Relaxed structures from a DFT study of Tl on Ga's site at the antiphase boundary on (110) in GaP (F-43m); after sliding sideways from the ideal structure

They can include metastable forms, forms that only their symmetry keeps from distorting, and reference structures, such as a clean host or a free molecule. Many lattices were held, and may come from another functional. Learned potentials proposed many of the starting structures, and made any amorphous part.

A periodic cell with the fault and a point defect at one site (107 Ga, 108 P and 1 Tl atoms), relaxed in r2SCAN:
216
Lattice="0 10.9329 0 -11.5961 0 0 0 0 34.8195" pbc="T T T"
Ga -5.802 2.931 0.944
P -7.728 4.299 0.925
P -3.875 4.299 0.924
P -0.004 4.304 0.931
Ga -9.667 8.41 0.945
Ga -5.802 8.42 0.945
Ga -1.937 8.41 0.945
P -7.737 9.78 0.933
P -3.866 9.78 0.933
P -0.004 9.776 0.903
Ga -9.666 2.94 0.951
Ga -1.937 2.94 0.95
Ga -0.004 0.213 2.819
Ga -7.717 5.676 2.836
Ga -3.888 5.676 2.836
Ga -7.736 0.211 2.86
Ga -3.868 0.211 2.86
P -9.667 1.58 2.901
P -5.802 1.575 2.898
P -1.938 1.581 2.901
Ga -0.004 5.676 2.85
P -9.653 7.022 2.874
P -1.952 7.021 2.874
P -5.803 7.06 2.888
P -0.005 9.698 4.649
Ga -9.651 2.993 4.821
Ga -5.803 2.962 4.833
Ga -1.955 2.993 4.821
P -7.719 4.342 4.768
P -3.886 4.342 4.768
P -0.005 4.328 4.779
Ga -9.656 8.402 4.803
Ga -5.802 8.436 4.835
Ga -1.949 8.402 4.803
P -7.74 9.79 4.786
P -3.865 9.79 4.786
Ga -7.725 0.107 6.796
Ga -3.879 0.107 6.796
P -5.802 1.512 6.757
P -9.571 1.598 6.756
P -2.033 1.597 6.756
Ga -7.729 5.559 6.795
Ga -3.875 5.559 6.795
Ga -0.004 5.552 6.799
P -9.669 6.971 6.754
P -5.802 6.984 6.757
P -1.935 6.971 6.754
Tl -0.004 10.926 6.893
Ga -0.003 4.014 8.649
Ga -7.733 9.489 8.643
Ga -3.87 9.489 8.642
P -9.644 2.627 8.7
P -5.801 2.596 8.684
P -1.959 2.627 8.7
Ga -7.72 4.034 8.661
Ga -3.883 4.034 8.661
P -9.628 8.012 8.707
P -1.975 8.012 8.707
P -5.801 8.067 8.685
Ga -0.003 9.314 8.839
Ga -9.655 1.147 10.602
Ga -5.8 1.144 10.604
Ga -1.945 1.147 10.601
Ga -9.65 6.578 10.632
Ga -5.8 6.628 10.62
Ga -1.951 6.578 10.632
P -7.711 5.246 10.683
P -3.89 5.246 10.683
P -0.002 5.243 10.668
P -7.731 10.714 10.662
P -3.869 10.714 10.662
P -0.002 10.723 10.709
P -9.663 2.522 12.546
P -1.934 2.522 12.546
P -9.663 7.991 12.55
P -1.934 7.991 12.55
P -5.798 2.512 12.552
Ga -7.724 3.882 12.595
Ga -3.872 3.882 12.595
Ga 0 3.886 12.588
P -5.798 8.003 12.555
Ga -7.733 9.362 12.589
Ga -3.863 9.362 12.589
Ga 0 9.357 12.621
Ga -9.661 1.159 14.495
Ga -5.797 1.152 14.496
Ga -1.932 1.16 14.495
P -11.595 5.258 14.508
P -7.728 5.258 14.511
P -3.865 5.258 14.511
Ga -9.661 6.623 14.494
Ga -5.796 6.625 14.493
Ga -1.932 6.623 14.494
P -11.595 10.729 14.531
P -7.732 10.725 14.513
P -3.861 10.725 14.512
P -9.66 2.526 16.434
P -5.795 2.523 16.433
P -1.93 2.526 16.434
Ga -11.593 3.893 16.433
Ga -7.727 3.892 16.435
Ga -3.864 3.892 16.436
P -9.661 7.988 16.435
P -5.795 7.99 16.434
P -1.93 7.988 16.435
Ga -11.593 9.356 16.446
Ga -7.729 9.356 16.435
Ga -3.862 9.356 16.434
Ga -9.659 1.158 18.374
Ga -5.794 1.157 18.373
Ga -1.929 1.158 18.374
P -11.592 5.258 18.357
P -7.726 5.258 18.358
P -3.862 5.259 18.358
Ga -9.659 6.622 18.375
Ga -5.794 6.624 18.375
Ga -1.929 6.623 18.375
P -11.592 10.726 18.364
P -7.727 10.725 18.356
P -3.861 10.725 18.356
P -9.659 2.523 20.317
P -5.794 2.522 20.317
P -1.929 2.523 20.317
Ga -11.592 3.889 20.277
Ga -7.726 3.889 20.278
Ga -3.862 3.889 20.278
P -9.659 7.99 20.318
P -5.794 7.991 20.317
P -1.929 7.99 20.318
Ga -11.592 9.355 20.281
Ga -7.727 9.356 20.277
Ga -3.861 9.356 20.277
P -11.592 5.247 22.197
P -7.726 5.247 22.197
P -3.862 5.247 22.197
P -11.592 10.714 22.199
P -7.727 10.713 22.197
P -3.861 10.713 22.197
Ga -9.659 1.139 22.252
Ga -5.794 1.139 22.252
Ga -1.929 1.139 22.252
Ga -9.659 6.605 22.252
Ga -5.794 6.606 22.251
Ga -1.929 6.605 22.252
P -9.66 2.592 24.167
P -5.795 2.591 24.168
P -1.93 2.592 24.167
Ga -11.593 4.009 24.208
Ga -7.727 4.009 24.208
Ga -3.862 4.009 24.208
P -9.66 8.058 24.167
P -5.795 8.058 24.168
P -1.929 8.058 24.167
Ga -11.592 9.475 24.208
Ga -7.727 9.475 24.208
Ga -3.861 9.475 24.208
Ga -11.594 0.088 26.049
Ga -7.729 0.087 26.052
Ga -3.863 0.087 26.052
P -9.661 1.505 26.091
P -5.796 1.504 26.091
P -1.93 1.505 26.091
Ga -11.594 5.554 26.052
Ga -7.728 5.554 26.051
Ga -3.864 5.554 26.051
P -9.661 6.971 26.091
P -5.796 6.972 26.092
P -1.931 6.971 26.091
Ga -9.662 2.958 28.008
Ga -5.797 2.957 28.008
Ga -1.932 2.958 28.008
Ga -9.662 8.424 28.007
Ga -5.797 8.425 28.009
Ga -1.932 8.424 28.007
P -7.729 4.317 28.061
P -3.865 4.317 28.061
P 0.001 4.316 28.062
P -7.73 9.784 28.063
P -3.864 9.784 28.063
P 0.001 9.783 28.058
P -9.664 1.576 29.943
P -5.798 1.574 29.943
P -1.933 1.576 29.943
P -9.663 7.04 29.941
P -5.798 7.042 29.943
P -1.933 7.04 29.94
Ga -7.732 0.209 29.983
Ga -3.865 0.209 29.983
Ga 0 0.21 29.975
Ga -7.73 5.676 29.981
Ga -3.867 5.676 29.981
Ga 0 5.675 29.982
Ga -9.664 2.945 31.886
Ga -5.8 2.942 31.886
Ga -1.935 2.945 31.886
P -7.731 4.309 31.902
P -3.868 4.309 31.902
P -0.002 4.309 31.903
Ga -9.665 8.407 31.884
Ga -5.8 8.409 31.887
Ga -1.935 8.407 31.883
P -7.733 9.773 31.904
P -3.866 9.773 31.904
P -0.002 9.771 31.89
Ga -7.737 0.209 33.827
Ga -3.865 0.209 33.826
Ga -0.003 0.209 33.807
P -9.667 1.577 33.825
P -5.801 1.57 33.822
P -1.935 1.577 33.824
Ga -7.732 5.675 33.827
Ga -3.87 5.675 33.826
Ga -0.003 5.675 33.829
P -9.666 7.041 33.825
P -5.801 7.045 33.828
P -1.936 7.041 33.824

A periodic cell with the fault and a point defect at one site (107 Ga, 108 P and 1 Tl atoms), relaxed in r2SCAN:
216
Lattice="0 10.9329 0 -11.5961 0 0 0 0 34.8195" pbc="T T T"
Ga -9.664 2.941 0.901
P -7.73 4.31 0.933
P -3.865 4.308 0.936
P -0.001 4.31 0.933
Ga -9.663 8.403 0.945
Ga -5.78 8.411 0.928
Ga -1.951 8.411 0.928
P -7.719 9.753 0.91
P -3.865 9.793 0.923
P -0.011 9.753 0.91
Ga -5.798 2.942 0.953
Ga -1.933 2.943 0.953
Ga -7.712 0.175 2.833
Ga -0.019 0.175 2.833
P -9.663 1.482 2.751
Ga -7.708 5.711 2.835
Ga -0.023 5.711 2.835
Ga -3.865 0.211 2.861
P -5.801 1.575 2.899
P -1.93 1.575 2.899
Ga -3.865 5.681 2.858
P -9.663 7.046 2.898
P -5.781 7.071 2.884
P -1.95 7.071 2.884
Ga -5.773 2.961 4.837
Ga -1.957 2.96 4.837
P -3.865 4.327 4.786
P -7.599 4.424 4.784
P -0.132 4.423 4.784
Ga -9.663 8.423 4.842
Ga -5.798 8.43 4.844
Ga -1.933 8.43 4.844
P -11.593 9.787 4.788
P -7.734 9.787 4.788
P -3.865 9.791 4.79
Tl -9.663 2.945 4.851
Ga -7.697 0.048 6.829
Ga -0.035 0.048 6.829
Ga -3.866 0.091 6.805
P -5.8 1.509 6.764
P -1.932 1.509 6.764
Ga -7.713 5.577 6.825
Ga -3.866 5.556 6.806
Ga -0.019 5.576 6.825
P -9.664 6.973 6.766
P -5.788 6.991 6.784
P -1.944 6.99 6.784
P -9.664 1.398 6.907
P -5.799 2.59 8.692
P -1.934 2.59 8.692
Ga -7.734 4.004 8.655
Ga -3.866 4.009 8.652
Ga 0.001 4.004 8.655
P -9.664 8.057 8.694
P -5.777 8.056 8.717
P -1.955 8.055 8.717
Ga -7.712 9.452 8.674
Ga -3.866 9.492 8.666
Ga -0.021 9.452 8.674
P -9.664 2.582 8.751
Ga -5.802 1.142 10.617
Ga -1.931 1.142 10.617
Ga -9.665 6.605 10.613
Ga -5.792 6.596 10.623
Ga -1.941 6.596 10.623
Ga -9.665 1.139 10.655
P -7.732 5.246 10.667
P -3.867 5.232 10.672
P -0.002 5.245 10.667
P -7.732 10.712 10.673
P -3.867 10.723 10.676
P -0.001 10.712 10.673
P -9.665 7.99 12.548
P -9.665 2.527 12.576
P -5.803 2.523 12.553
P -1.931 2.523 12.553
Ga -7.732 3.892 12.593
Ga -3.867 3.882 12.594
Ga -0.002 3.892 12.593
P -5.798 7.989 12.552
P -1.936 7.988 12.553
Ga -7.731 9.354 12.592
Ga -3.867 9.357 12.591
Ga -0.003 9.354 12.592
Ga -9.665 1.155 14.508
Ga -5.801 1.155 14.495
Ga -1.933 1.155 14.495
P -7.732 5.261 14.513
P -3.867 5.257 14.511
P -0.002 5.261 14.512
Ga -9.665 6.625 14.493
Ga -5.798 6.624 14.496
Ga -1.936 6.624 14.496
P -7.733 10.723 14.514
P -3.867 10.725 14.512
P -0.001 10.723 14.514
P -9.665 2.525 16.442
P -5.8 2.524 16.434
P -1.934 2.524 16.434
Ga -7.732 3.891 16.434
Ga -3.867 3.89 16.434
Ga -0.002 3.891 16.434
P -9.665 7.99 16.434
P -5.798 7.991 16.436
P -1.935 7.99 16.436
Ga -7.732 9.356 16.436
Ga -3.867 9.358 16.434
Ga -0.002 9.356 16.436
Ga -9.665 1.157 18.378
Ga -5.8 1.158 18.373
Ga -1.933 1.158 18.374
P -7.731 5.26 18.356
P -3.867 5.258 18.356
P -0.002 5.259 18.356
Ga -9.665 6.623 18.373
Ga -5.798 6.624 18.374
Ga -1.935 6.623 18.374
P -7.732 10.726 18.357
P -3.867 10.726 18.356
P -0.001 10.725 18.357
P -9.664 2.525 20.319
P -5.799 2.525 20.316
P -1.934 2.524 20.316
Ga -7.731 3.89 20.276
Ga -3.866 3.89 20.276
Ga -0.001 3.89 20.276
P -9.664 7.991 20.315
P -5.799 7.991 20.316
P -1.934 7.991 20.316
Ga -7.732 9.356 20.276
Ga -3.866 9.357 20.276
Ga -0.001 9.356 20.276
Ga -9.664 1.14 22.25
Ga -5.799 1.14 22.249
Ga -1.934 1.14 22.25
P -7.732 5.249 22.195
P -3.866 5.248 22.196
P -0.001 5.249 22.195
Ga -9.665 6.607 22.249
Ga -5.799 6.607 22.249
Ga -1.934 6.607 22.249
P -7.732 10.714 22.195
P -3.866 10.714 22.196
P -0.001 10.714 22.195
P -9.664 2.593 24.163
P -5.799 2.593 24.165
P -1.934 2.593 24.165
Ga -7.731 4.01 24.205
Ga -3.866 4.01 24.205
Ga -0.001 4.01 24.205
P -9.664 8.059 24.165
P -5.799 8.059 24.165
P -1.934 8.059 24.165
Ga -7.731 9.476 24.205
Ga -3.866 9.477 24.205
Ga -0.001 9.476 24.205
Ga -7.731 0.089 26.048
Ga -3.866 0.089 26.049
Ga -0.001 0.089 26.048
Ga -7.731 5.555 26.048
Ga -3.866 5.554 26.049
Ga -0.001 5.555 26.048
P -9.664 1.506 26.085
P -5.799 1.506 26.089
P -1.934 1.506 26.089
P -9.664 6.972 26.088
P -5.798 6.972 26.088
P -1.934 6.972 26.088
Ga -9.664 2.96 27.997
Ga -5.799 2.959 28.005
Ga -1.933 2.958 28.005
Ga -9.664 8.425 28.004
Ga -5.798 8.425 28.003
Ga -1.934 8.425 28.003
P -7.731 4.318 28.059
P -3.866 4.317 28.059
P -0.001 4.318 28.059
P -7.731 9.783 28.057
P -3.866 9.784 28.059
P -0.001 9.782 28.057
P -9.664 1.573 29.925
P -5.799 1.575 29.94
P -1.932 1.574 29.94
P -9.664 7.043 29.94
P -5.797 7.042 29.938
P -1.934 7.042 29.938
Ga -7.73 0.208 29.976
Ga -3.866 0.209 29.98
Ga -0.001 0.208 29.976
Ga -7.73 5.679 29.978
Ga -3.866 5.675 29.979
Ga -0.001 5.678 29.978
Ga -9.663 2.943 31.86
Ga -5.801 2.943 31.881
Ga -1.93 2.943 31.881
P -7.731 4.309 31.897
P -3.865 4.303 31.898
P 0 4.309 31.898
Ga -9.664 8.409 31.884
Ga -5.796 8.409 31.881
Ga -1.935 8.408 31.881
P -7.73 9.773 31.898
P -3.866 9.777 31.903
P -0.002 9.772 31.898
Ga -7.729 0.209 33.82
Ga -3.865 0.222 33.821
Ga -0.002 0.209 33.82
P -9.663 1.575 33.79
P -5.8 1.582 33.825
P -1.93 1.582 33.825
Ga -7.729 5.674 33.825
Ga -3.866 5.665 33.822
Ga -0.001 5.674 33.825
P -9.663 7.038 33.823
P -5.792 7.036 33.817
P -1.939 7.036 33.817

A periodic cell with the fault and a point defect at one site (107 Ga, 108 P and 1 Tl atoms), relaxed in r2SCAN:
216
Lattice="0 10.9329 0 -11.5961 0 0 0 0 34.8195" pbc="T T T"
P -0.001 9.668 0.79
Ga -9.64 2.977 0.935
Ga -1.956 2.977 0.935
P -7.712 4.335 0.923
P -3.884 4.335 0.924
P 0 4.312 0.938
Ga -9.641 8.373 0.927
Ga -1.955 8.373 0.926
P -7.735 9.777 0.938
P -3.861 9.777 0.938
Ga -5.798 2.946 0.953
Ga -5.798 8.416 0.952
Ga -7.707 0.212 2.864
Ga -3.888 0.212 2.864
Tl 0.001 0.199 2.855
P -5.797 1.584 2.905
P -9.534 1.681 2.906
P -2.06 1.681 2.906
Ga -7.727 5.685 2.863
Ga -3.869 5.685 2.863
Ga 0 5.677 2.864
P -9.664 7.045 2.902
P -1.932 7.045 2.902
P -5.798 7.057 2.903
Ga -5.797 2.965 4.847
P -7.712 4.35 4.805
P 0 4.323 4.791
P -3.883 4.35 4.805
Ga -5.798 8.435 4.846
P -7.735 9.788 4.79
P -3.86 9.788 4.79
Ga -9.639 2.996 4.867
Ga -1.957 2.996 4.867
Ga -9.642 8.389 4.871
Ga -1.954 8.389 4.871
P 0 9.685 4.934
Ga -7.731 0.09 6.805
Ga -3.864 0.09 6.805
P -9.661 1.513 6.767
P -5.798 1.507 6.765
P -1.935 1.514 6.767
Ga 0 5.549 6.81
Ga -7.707 5.557 6.828
Ga -3.888 5.557 6.828
P -9.649 6.95 6.789
P -1.947 6.95 6.789
P -5.798 6.993 6.779
Ga 0 0.1 6.858
P -9.661 2.593 8.696
P -5.798 2.579 8.699
P -1.935 2.593 8.696
Ga -7.721 4.002 8.661
Ga -3.874 4.002 8.661
Ga 0 4.007 8.656
P -9.662 8.06 8.699
P -5.798 8.073 8.704
P -1.933 8.06 8.699
Ga -7.733 9.483 8.657
Ga -3.862 9.483 8.656
Ga 0 9.48 8.686
Ga -9.663 1.142 10.616
Ga -5.798 1.133 10.617
Ga -1.932 1.142 10.616
Ga -9.663 6.608 10.615
Ga -5.798 6.61 10.614
Ga -1.933 6.608 10.615
P -7.729 5.249 10.667
P -3.866 5.249 10.667
P 0 5.249 10.665
P -7.733 10.714 10.67
P -3.862 10.714 10.67
P 0.001 10.716 10.691
P -9.663 2.527 12.549
P -5.798 2.524 12.547
P -1.932 2.527 12.549
P -5.798 7.991 12.549
Ga -7.73 3.891 12.588
Ga -3.866 3.892 12.588
Ga 0 3.893 12.587
P -9.663 7.989 12.552
P -1.932 7.989 12.552
Ga -7.732 9.355 12.589
Ga -3.864 9.355 12.589
Ga 0 9.354 12.603
Ga -9.663 1.158 14.492
Ga -5.798 1.157 14.49
Ga -1.933 1.158 14.491
P -7.73 5.258 14.51
P -3.866 5.258 14.509
P 0 5.258 14.509
Ga -9.663 6.622 14.494
Ga -5.798 6.624 14.492
Ga -1.933 6.622 14.494
P -7.731 10.726 14.508
P -3.865 10.726 14.508
P 0 10.727 14.517
P -9.663 2.524 16.432
P -5.798 2.522 16.431
P -1.933 2.524 16.432
Ga -7.73 3.89 16.431
Ga -3.866 3.89 16.431
Ga 0 3.889 16.431
P -9.663 7.99 16.432
P -5.798 7.991 16.431
P -1.933 7.99 16.432
Ga -7.731 9.357 16.43
Ga -3.865 9.357 16.43
Ga 0 9.357 16.436
Ga -9.663 1.156 18.371
Ga -5.798 1.155 18.37
Ga -1.933 1.156 18.371
P -7.73 5.258 18.353
P -3.866 5.258 18.353
P 0 5.258 18.353
Ga -9.663 6.622 18.37
Ga -5.798 6.623 18.37
Ga -1.933 6.622 18.37
P -7.731 10.724 18.353
P -3.865 10.724 18.353
P 0 10.725 18.356
P -9.663 2.523 20.314
P -5.798 2.522 20.313
P -1.933 2.523 20.313
Ga -7.73 3.888 20.273
Ga -3.866 3.888 20.273
Ga 0 3.888 20.273
P -9.664 7.988 20.313
P -5.798 7.989 20.313
P -1.933 7.988 20.313
Ga -7.731 9.354 20.273
Ga -3.865 9.354 20.273
Ga 0 9.354 20.273
Ga -9.664 1.137 22.246
Ga -5.798 1.137 22.246
Ga -1.933 1.137 22.246
P -7.731 5.245 22.193
P -3.866 5.245 22.192
P 0 5.245 22.193
Ga -9.664 6.603 22.246
Ga -5.798 6.604 22.247
Ga -1.933 6.603 22.246
P -7.731 10.712 22.193
P -3.866 10.711 22.193
P 0 10.712 22.191
P -9.663 2.59 24.163
P -5.798 2.588 24.163
P -1.934 2.59 24.163
Ga -7.73 4.006 24.202
Ga -3.866 4.006 24.202
Ga 0 4.006 24.202
P -9.664 8.056 24.162
P -5.798 8.057 24.163
P -1.933 8.056 24.162
Ga -7.731 9.474 24.203
Ga -3.865 9.474 24.203
Ga 0 9.473 24.199
Ga -7.732 0.085 26.047
Ga -3.865 0.085 26.047
Ga 0 0.087 26.039
Ga -7.73 5.552 26.045
Ga -3.867 5.552 26.045
Ga 0 5.551 26.046
P -9.664 1.504 26.086
P -5.798 1.502 26.087
P -1.933 1.504 26.086
P -9.663 6.967 26.084
P -5.798 6.97 26.086
P -1.933 6.967 26.084
Ga -9.663 2.957 28.003
Ga -5.798 2.954 28.003
Ga -1.934 2.957 28.003
Ga -9.663 8.419 28
Ga -5.798 8.422 28.004
Ga -1.933 8.419 28
P 0 9.778 28.044
P -7.73 4.315 28.056
P -3.867 4.315 28.056
P 0 4.316 28.058
P -7.732 9.779 28.058
P -3.865 9.779 28.058
P -9.664 1.574 29.937
P -5.798 1.566 29.935
P -1.932 1.574 29.937
P -9.663 7.037 29.936
P -5.798 7.041 29.941
P -1.934 7.037 29.936
Ga -7.734 0.206 29.977
Ga -3.863 0.206 29.977
Ga 0 0.207 29.956
Ga -7.729 5.672 29.977
Ga -3.867 5.672 29.977
Ga 0 5.672 29.98
Ga -9.663 2.938 31.884
Ga -5.798 2.929 31.878
Ga -1.934 2.938 31.884
P -7.725 4.297 31.894
P -3.872 4.297 31.894
P 0 4.302 31.901
Ga -9.662 8.407 31.878
Ga -5.798 8.419 31.878
Ga -1.935 8.407 31.878
P -7.734 9.778 31.902
P -3.863 9.778 31.902
P 0 9.771 31.868
Ga -7.731 0.209 33.83
Ga -3.865 0.209 33.83
Ga 0 0.207 33.783
P -9.663 1.578 33.831
P -5.798 1.576 33.831
P -1.933 1.578 33.831
Ga -7.712 5.675 33.806
Ga -3.885 5.675 33.806
Ga 0 5.67 33.824
P -9.65 7.02 33.805
P -1.946 7.019 33.805
P -5.798 7.06 33.818

A periodic cell with the fault and a point defect at one site (107 Ga, 108 P and 1 Tl atoms), relaxed in r2SCAN:
216
Lattice="0 10.9329 0 -11.5961 0 0 0 0 34.8195" pbc="T T T"
P -3.868 4.315 0.942
P -7.602 4.412 0.942
P -0.132 4.412 0.941
P -7.733 9.776 0.942
P -3.867 9.786 0.942
P 0 9.777 0.942
Tl -9.666 2.931 0.97
Ga -5.776 2.944 0.958
Ga -1.959 2.944 0.958
Ga -9.665 8.409 0.958
Ga -5.796 8.416 0.958
Ga -1.938 8.416 0.957
Ga -7.707 0.173 2.896
Ga -3.866 0.217 2.87
Ga -0.024 0.174 2.896
P -5.802 1.58 2.909
P -1.93 1.58 2.909
Ga -7.707 5.713 2.888
Ga -3.865 5.681 2.868
Ga -0.023 5.713 2.888
P -9.663 7.048 2.909
P -5.779 7.072 2.922
P -1.951 7.072 2.922
P -9.664 1.469 3.062
Ga -5.797 2.963 4.847
Ga -1.932 2.964 4.847
P -7.729 4.324 4.791
P -3.865 4.324 4.792
P 0 4.324 4.791
P -7.716 9.762 4.819
P -3.865 9.806 4.805
P -0.015 9.762 4.819
Ga -9.663 2.964 4.891
Ga -9.663 8.422 4.852
Ga -5.777 8.427 4.87
Ga -1.953 8.427 4.87
Ga -7.729 0.094 6.814
Ga -3.864 0.102 6.815
Ga 0 0.094 6.814
P -9.662 1.514 6.797
P -5.799 1.515 6.771
P -1.93 1.515 6.77
Ga -3.864 5.546 6.814
Ga -7.729 5.554 6.809
Ga 0 5.554 6.809
P -9.662 6.971 6.77
P -5.791 6.967 6.777
P -1.937 6.967 6.777
P -9.662 2.596 8.718
P -5.799 2.595 8.698
P -1.928 2.596 8.697
Ga -11.593 4.014 8.659
Ga -7.73 4.013 8.659
Ga -3.864 4.006 8.658
P -9.662 8.061 8.693
P -5.795 8.062 8.696
P -1.932 8.061 8.696
Ga -11.595 9.479 8.656
Ga -7.729 9.479 8.656
Ga -3.863 9.481 8.654
Ga -9.661 1.14 10.625
Ga -5.797 1.141 10.612
Ga -1.928 1.141 10.612
Ga -9.66 6.611 10.612
Ga -5.794 6.611 10.613
Ga -1.931 6.611 10.614
P -11.594 5.254 10.667
P -7.727 5.253 10.667
P -3.862 5.251 10.665
P -11.593 10.714 10.669
P -7.728 10.714 10.669
P -3.862 10.717 10.666
P -5.796 2.527 12.545
P -1.93 2.527 12.545
P -9.661 7.993 12.548
P -5.794 7.993 12.548
P -1.931 7.993 12.548
P -9.661 2.528 12.553
Ga -11.594 3.894 12.586
Ga -7.728 3.893 12.586
Ga -3.863 3.892 12.585
Ga -11.594 9.358 12.589
Ga -7.727 9.358 12.588
Ga -3.863 9.36 12.587
Ga -9.662 1.16 14.493
Ga -5.797 1.16 14.489
Ga -1.931 1.16 14.488
P -7.729 5.261 14.507
P -3.864 5.26 14.506
P 0.001 5.261 14.507
Ga -9.662 6.625 14.49
Ga -5.796 6.626 14.49
Ga -1.932 6.625 14.49
P -11.595 10.728 14.508
P -7.729 10.728 14.508
P -3.864 10.729 14.506
P -9.662 2.526 16.431
P -5.797 2.525 16.429
P -1.931 2.525 16.429
Ga -7.73 3.892 16.429
Ga -3.865 3.891 16.428
Ga 0.001 3.892 16.429
P -9.663 7.992 16.429
P -5.796 7.992 16.429
P -1.932 7.992 16.429
Ga -7.73 9.358 16.429
Ga -3.864 9.359 16.428
Ga 0.001 9.358 16.429
Ga -9.663 1.156 18.368
Ga -5.798 1.157 18.368
Ga -1.932 1.157 18.367
P -7.73 5.259 18.352
P -3.865 5.258 18.351
P 0 5.259 18.352
Ga -9.663 6.623 18.368
Ga -5.797 6.623 18.367
Ga -1.933 6.623 18.368
P -7.73 10.724 18.352
P -3.865 10.726 18.351
P 0.001 10.724 18.352
P -9.664 2.522 20.31
P -5.799 2.522 20.311
P -1.933 2.522 20.311
Ga -7.731 3.888 20.271
Ga -3.866 3.887 20.27
Ga 0 3.888 20.271
P -9.664 7.989 20.312
P -5.798 7.989 20.311
P -1.934 7.989 20.311
Ga -7.731 9.354 20.271
Ga -3.866 9.355 20.271
Ga -0.001 9.354 20.271
Ga -9.665 1.136 22.242
Ga -5.8 1.137 22.245
Ga -1.934 1.137 22.245
P -7.732 5.245 22.191
P -3.867 5.243 22.191
P -0.002 5.245 22.191
Ga -9.665 6.602 22.244
Ga -5.799 6.603 22.244
Ga -1.935 6.603 22.244
P -7.732 10.711 22.191
P -3.867 10.712 22.191
P -0.002 10.711 22.19
P -9.665 2.589 24.155
P -5.801 2.588 24.163
P -1.935 2.588 24.163
Ga -7.733 4.006 24.201
Ga -3.867 4.005 24.202
Ga -0.002 4.006 24.201
P -9.666 8.055 24.16
P -5.799 8.055 24.159
P -1.936 8.055 24.159
Ga -7.732 9.471 24.2
Ga -3.867 9.473 24.201
Ga -0.002 9.471 24.2
Ga -7.733 0.082 26.043
Ga -3.868 0.083 26.046
Ga -0.003 0.082 26.043
Ga -7.733 5.552 26.046
Ga -3.868 5.55 26.045
Ga -0.003 5.552 26.046
P -9.666 1.501 26.076
P -5.802 1.5 26.086
P -1.935 1.5 26.086
P -9.666 6.968 26.084
P -5.8 6.968 26.083
P -1.936 6.968 26.083
Ga -9.666 2.955 27.983
Ga -5.804 2.954 28.001
Ga -1.933 2.954 28.001
Ga -9.667 8.42 28.003
Ga -5.799 8.419 28
Ga -1.937 8.419 28
P -7.734 4.314 28.055
P -3.868 4.307 28.053
P -0.002 4.314 28.055
P -7.733 9.778 28.055
P -3.868 9.782 28.059
P -0.004 9.778 28.055
P -9.667 1.569 29.907
P -5.804 1.578 29.94
P -1.934 1.578 29.94
P -9.666 7.035 29.938
P -5.795 7.03 29.931
P -1.941 7.03 29.932
Ga -7.732 0.205 29.974
Ga -3.869 0.218 29.973
Ga -0.005 0.205 29.974
Ga -7.733 5.67 29.979
Ga -3.868 5.661 29.974
Ga -0.003 5.67 29.979
Ga -9.666 2.936 31.843
Ga -5.801 2.941 31.888
Ga -1.935 2.941 31.888
P -7.734 4.306 31.905
P -3.868 4.307 31.907
P -0.002 4.306 31.906
Ga -9.667 8.402 31.882
Ga -5.783 8.407 31.864
Ga -1.954 8.408 31.864
P -7.721 9.75 31.883
P -0.016 9.75 31.883
P -3.869 9.79 31.894
P -9.666 1.476 33.694
Ga -7.712 0.173 33.806
Ga -3.868 0.214 33.831
Ga -0.023 0.173 33.806
P -5.804 1.576 33.832
P -1.931 1.577 33.832
Ga -7.711 5.708 33.809
Ga -3.867 5.679 33.831
Ga -0.024 5.708 33.809
P -9.665 7.046 33.832
P -5.783 7.068 33.817
P -1.952 7.069 33.817
